Relaxed surfaces of YNi4Si (Cmmm)

Miller indices refer to the conventional cell with roughly a = 5.0 Å, b = 8.1 Å, c = 3.9 Å. A slab's termination, or an adsorbate's site, needn't be the most stable one. Unless it was free, the lattice is the bulk crystal's, which may come from another functional.

A (001) slab (12 Ni, 3 Si and 3 Y atoms), relaxed in RPBE with the first 9 atoms held:
18
Lattice="4.858 0 0 -2.1513 4.3557 0 0 0 25.2545" pbc="T T F"
Si 1.353 2.178 6.422
Ni 2.429 0 6.45
Ni -1.076 2.178 6.45
Y 0 0 8.313
Ni 2.462 1.489 8.4
Ni 0.244 2.867 8.4
Ni 2.429 0 10.382
Ni -1.076 2.178 10.382
Si 1.353 2.178 10.382
Y 0 0 12.342
Ni 2.461 1.489 12.372
Ni 0.245 2.866 12.372
Si 1.353 2.178 14.345
Ni 2.429 0 14.372
Ni -1.076 2.178 14.372
Y 0 0 16.196
Ni 2.417 1.517 16.332
Ni 0.29 2.839 16.332

A (001) slab with C added as an adsorbate (1 C, 36 Ni, 9 Si and 9 Y atoms), relaxed in RPBE with the first 27 atoms held:
55
Lattice="-7.0093 4.3557 0 -0.5554 -8.7114 0 0 0 25.2545" pbc="T T F"
Si -6.211 -2.178 6.422
Si -1.353 -2.178 6.422
Si -3.505 2.178 6.422
Ni -1.631 -6.534 6.45
Ni -5.136 -4.356 6.45
Ni -0.278 -4.356 6.45
Ni -3.782 -2.178 6.45
Ni -2.429 0 6.45
Ni -5.934 2.178 6.45
Y -2.707 -4.356 8.313
Y -4.858 0 8.313
Y 0 0 8.313
Ni -5.102 -2.867 8.4
Ni -0.244 -2.867 8.4
Ni -7.32 -1.489 8.4
Ni -2.462 -1.489 8.4
Ni -2.396 1.489 8.4
Ni -4.614 2.867 8.4
Ni -1.631 -6.534 10.382
Ni -5.136 -4.356 10.382
Ni -0.278 -4.356 10.382
Si -6.211 -2.178 10.382
Ni -3.782 -2.178 10.382
Si -1.353 -2.178 10.382
Ni -2.429 0 10.382
Ni -5.934 2.178 10.382
Si -3.505 2.178 10.382
Ni -2.949 -7.217 12.371
Y -2.712 -4.352 12.356
Ni -5.11 -2.865 12.37
Ni -0.247 -2.878 12.373
Ni -7.318 -1.478 12.373
Ni -2.454 -1.491 12.37
Y -4.853 -0.003 12.356
Y 0 0 12.352
Ni -4.615 2.861 12.371
Si -6.221 -2.185 14.347
Si -1.344 -2.17 14.347
Si -3.505 2.178 14.343
Ni -1.625 -6.561 14.356
Ni -5.131 -4.356 14.368
Ni -0.278 -4.356 14.375
Ni -3.782 -2.178 14.368
Ni -2.434 0.001 14.368
Ni -5.939 2.206 14.356
Ni -2.986 -7.178 16.315
Y -2.698 -4.34 16.261
Ni -5.153 -2.857 16.316
Ni -2.412 -1.499 16.316
Y -4.867 -0.016 16.261
Y 0 0 16.297
Ni -4.579 2.822 16.315
Ni -0.226 -2.732 16.376
Ni -7.339 -1.624 16.376
C -0.278 -4.356 17.057

A (001) slab with O added as an adsorbate (36 Ni, 1 O, 9 Si and 9 Y atoms), relaxed in RPBE with the first 27 atoms held:
55
Lattice="-7.0093 4.3557 0 -0.5554 -8.7114 0 0 0 25.2545" pbc="T T F"
Si -6.211 -2.178 6.422
Si -1.353 -2.178 6.422
Si -3.505 2.178 6.422
Ni -1.631 -6.534 6.45
Ni -5.136 -4.356 6.45
Ni -0.278 -4.356 6.45
Ni -3.782 -2.178 6.45
Ni -2.429 0 6.45
Ni -5.934 2.178 6.45
Y -2.707 -4.356 8.313
Y -4.858 0 8.313
Y 0 0 8.313
Ni -5.102 -2.867 8.4
Ni -0.244 -2.867 8.4
Ni -7.32 -1.489 8.4
Ni -2.462 -1.489 8.4
Ni -2.396 1.489 8.4
Ni -4.614 2.867 8.4
Ni -1.631 -6.534 10.382
Ni -5.136 -4.356 10.382
Ni -0.278 -4.356 10.382
Si -6.211 -2.178 10.382
Ni -3.782 -2.178 10.382
Si -1.353 -2.178 10.382
Ni -2.429 0 10.382
Ni -5.934 2.178 10.382
Si -3.505 2.178 10.382
Y -2.707 -4.356 12.34
Ni -2.956 -7.218 12.364
Ni -5.161 -5.839 12.374
Ni -5.108 -2.865 12.371
Ni -0.252 -2.872 12.374
Ni -7.315 -1.491 12.371
Ni -2.457 -1.493 12.364
Y -4.855 0.001 12.373
Y -0.003 -0.001 12.373
Si -4.036 -6.535 14.342
Si -1.377 -2.177 14.342
Ni -5.934 2.178 14.325
Ni -1.629 -6.549 14.363
Ni -0.295 -4.383 14.364
Ni -5.118 -4.328 14.364
Si -6.211 -2.178 14.356
Ni -3.785 -2.162 14.363
Ni -2.429 0 14.357
Y -2.707 -4.356 16.221
Ni -5.003 -5.825 16.279
Ni -0.41 -2.887 16.279
Ni -5.117 -2.753 16.324
Ni -7.306 -1.603 16.324
Ni -2.542 -1.407 16.316
Ni -2.316 1.407 16.316
Y -4.995 0.187 16.467
Y -6.872 4.169 16.467
O -5.934 2.178 17.327

A (001) slab with O added as an adsorbate (36 Ni, 1 O, 9 Si and 9 Y atoms), relaxed in RPBE with the first 27 atoms held:
55
Lattice="-7.0093 4.3557 0 -0.5554 -8.7114 0 0 0 25.2545" pbc="T T F"
Si -6.211 -2.178 6.422
Si -1.353 -2.178 6.422
Si -3.505 2.178 6.422
Ni -1.631 -6.534 6.45
Ni -5.136 -4.356 6.45
Ni -0.278 -4.356 6.45
Ni -3.782 -2.178 6.45
Ni -2.429 0 6.45
Ni -5.934 2.178 6.45
Y -2.707 -4.356 8.313
Y -4.858 0 8.313
Y 0 0 8.313
Ni -5.102 -2.867 8.4
Ni -0.244 -2.867 8.4
Ni -7.32 -1.489 8.4
Ni -2.462 -1.489 8.4
Ni -2.396 1.489 8.4
Ni -4.614 2.867 8.4
Ni -1.631 -6.534 10.382
Ni -5.136 -4.356 10.382
Ni -0.278 -4.356 10.382
Si -6.211 -2.178 10.382
Ni -3.782 -2.178 10.382
Si -1.353 -2.178 10.382
Ni -2.429 0 10.382
Ni -5.934 2.178 10.382
Si -3.505 2.178 10.382
Y -2.709 -4.359 12.339
Y -4.856 0.003 12.346
Y -7.564 -4.354 12.373
Ni -5.103 -2.864 12.371
Ni -0.245 -2.869 12.37
Ni -7.317 -1.488 12.371
Ni -2.464 -1.49 12.37
Ni -2.393 1.486 12.375
Ni -4.617 2.868 12.375
Si -4.059 -6.532 14.326
Si -6.201 -2.16 14.348
Si -1.356 -2.182 14.342
Ni -1.622 -6.531 14.374
Ni -0.279 -4.363 14.374
Ni -5.138 -4.346 14.374
Ni -3.788 -2.183 14.374
Ni -2.419 -0.011 14.367
Ni -5.948 2.182 14.367
Y -2.718 -4.373 16.169
Y -4.854 0.006 16.186
Ni -0.303 -2.858 16.323
Ni -2.429 -1.537 16.323
Ni -2.483 1.487 16.302
Ni -4.577 2.788 16.302
Y -7.55 -4.333 16.403
Ni -5.123 -2.811 16.372
Ni -7.261 -1.482 16.372
O -6.595 -2.795 17.566

A (001) slab (36 Ni, 9 Si and 9 Y atoms), relaxed in RPBE with the first 27 atoms held:
54
Lattice="-7.0093 4.3557 0 -0.5554 -8.7114 0 0 0 25.2545" pbc="T T F"
Si -6.211 -2.178 6.422
Si -1.353 -2.178 6.422
Si -3.505 2.178 6.422
Ni -1.631 -6.534 6.45
Ni -5.136 -4.356 6.45
Ni -0.278 -4.356 6.45
Ni -3.782 -2.178 6.45
Ni -2.429 0 6.45
Ni -5.934 2.178 6.45
Y -2.707 -4.356 8.313
Y -4.858 0 8.313
Y 0 0 8.313
Ni -5.102 -2.867 8.4
Ni -0.244 -2.867 8.4
Ni -7.32 -1.489 8.4
Ni -2.462 -1.489 8.4
Ni -2.396 1.489 8.4
Ni -4.614 2.867 8.4
Ni -1.631 -6.534 10.382
Ni -5.136 -4.356 10.382
Ni -0.278 -4.356 10.382
Si -6.211 -2.178 10.382
Ni -3.782 -2.178 10.382
Si -1.353 -2.178 10.382
Ni -2.429 0 10.382
Ni -5.934 2.178 10.382
Si -3.505 2.178 10.382
Y -2.707 -4.356 12.344
Y -4.858 0.001 12.346
Y 0 -0.001 12.346
Ni -5.165 -5.845 12.373
Ni -5.105 -2.864 12.373
Ni -0.249 -2.866 12.373
Ni -7.318 -1.491 12.373
Ni -2.459 -1.491 12.372
Ni -2.399 1.491 12.372
Si -6.211 -2.178 14.342
Si -1.352 -2.177 14.341
Si -3.506 2.177 14.341
Ni -1.634 -6.533 14.372
Ni -5.137 -4.353 14.371
Ni -3.779 -2.179 14.372
Ni -7.286 -0.003 14.371
Ni -2.429 0 14.374
Ni -5.934 2.178 14.373
Y -2.707 -4.356 16.207
Y -4.866 0.009 16.214
Y -7.001 4.346 16.214
Ni -5.111 -5.867 16.324
Ni -5.145 -2.832 16.328
Ni -0.303 -2.844 16.324
Ni -7.278 -1.524 16.328
Ni -2.42 -1.509 16.332
Ni -2.438 1.509 16.332
